Computed properties of Cs3TaS2Se2 (Fmm2)

Cs3TaS2Se2 was built from Rb3TaS2Se2 (Fmm2; itself a constructed crystal) by replacing Rb by Cs.

Method
The geometry is from r2SCAN (VASP, 450 eV cutoff) under symmetry constraints. Single-point runs followed with the hybrid HSE06 (VASP). Values from PBEsol (GPAW) follow a separate relaxation.

Computing times, on virtual CPUs of a shared Intel Xeon server
Method | k-points | One run
r2SCAN (VASP) | 4×4×4 | not given
PBEsol (GPAW) | 4×4×4 | 2.9 min on 2 CPUs
MS0 (VASP) | 4×4×4 | not given
HSE06 (VASP) | 3×3×3 | not given
DD-r2SCANH (VASP) | 3×3×3 | not given
One run is the wall time to compute the 8-atom cell from scratch, at fixed geometry with those k-points, plus any analysis of its bands, orbitals and charges, which differs between methods. One run of DD-r2SCANH (VASP) leaves out the run for its permittivity.

The formation energy's elemental references include the S8 molecule.

Structure
The crystal is orthorhombic (Fmm2). Its primitive cell in JSON:
{"lattice_angstrom": [[0.0, 6.6804, 4.4201], [5.3597, 0.0, 4.4201], [5.3597, 6.6804, 0.0]], "species": ["S", "S", "Se", "Se", "Cs", "Cs", "Cs", "Ta"], "fractional": [[0.1714, 0.5104, 0.8286], [0.5104, 0.1714, 0.4896], [0.4887, 0.7947, 0.2053], [0.7947, 0.4887, 0.5113], [0.9983, 0.9983, 0.0017], [0.3892, 0.3892, 0.1108], [0.8892, 0.8892, 0.6108], [0.4926, 0.4926, 0.5074]]}

Stability
At 0 K, PBEsol finds no imaginary vibration at the zone centre, though the machine-learned potential MACE-MPA-0 finds almost no stiffness against one strain.

Properties
Band gap (eV): r2SCAN gives 2.88, HSE06 gives 3.41, PBEsol gives 2.47
Formation energy (eV/atom): r2SCAN gives −1.445, PBEsol gives −1.211
Volume per atom (Å³): r2SCAN gives 39.57, PBEsol gives 37.55
Bulk modulus (GPa): r2SCAN gives 15, PBEsol gives 16

In r2SCAN the gap is direct; the valence edge is mainly Se p and S p; the conduction edge is mainly Ta d. The hybrid DD-r2SCANH in the program VASP disagrees on the band gap, giving 4.44 eV.